Relaxed crystal structures

SrPd4As2 (P42/mnm), relaxed in r2SCAN:
{"group": "P4_2/mnm", "cell": {"a": 7.996, "c": 3.926}, "sites": [["Sr", "2a", 0, 0, 0], ["Pd", "8i", 0.1592, 0.5888, 0], ["As", "4f", 0.2788, 0.2788, 0]]}

SrMg2Au4 (I4/mmm), relaxed in r2SCAN:
{"group": "I4/mmm", "cell": {"a": 7.126, "c": 5.651}, "sites": [["Sr", "2a", 0, 0, 0], ["Mg", "4d", 0, 0.5, 0.25], ["Au", "8h", 0.3029, 0.3029, 0]]}

SrCu4Si2 (Cmmm), relaxed in r2SCAN:
{"group": "Cmmm", "cell": {"a": 4.144, "b": 12.68, "c": 4.176}, "sites": [["Sr", "2a", 0, 0, 0], ["Cu", "4i", 0, 0.3086, 0], ["Cu", "4j", 0, 0.1934, 0.5], ["Si", "4j", 0, 0.3981, 0.5]]}

SrPd4Si2 (P42/mnm), relaxed in r2SCAN:
{"group": "P4_2/mnm", "cell": {"a": 7.942, "c": 3.766}, "sites": [["Sr", "2a", 0, 0, 0], ["Pd", "8i", 0.1727, 0.5789, 0], ["Si", "4f", 0.2718, 0.2718, 0]]}

SrPd4Si2 (Cmmm), relaxed in r2SCAN:
{"group": "Cmmm", "cell": {"a": 4.26, "b": 13.48, "c": 4.247}, "sites": [["Sr", "2a", 0, 0, 0], ["Pd", "4i", 0, 0.3216, 0], ["Pd", "4j", 0, 0.1804, 0.5], ["Si", "4j", 0, 0.4031, 0.5]]}

SrPd4As2 (Cmmm), relaxed in r2SCAN:
{"group": "Cmmm", "cell": {"a": 4.409, "b": 13.342, "c": 4.432}, "sites": [["Sr", "2a", 0, 0, 0], ["Pd", "4i", 0, 0.3177, 0], ["Pd", "4j", 0, 0.1839, 0.5], ["As", "4j", 0, 0.3977, 0.5]]}
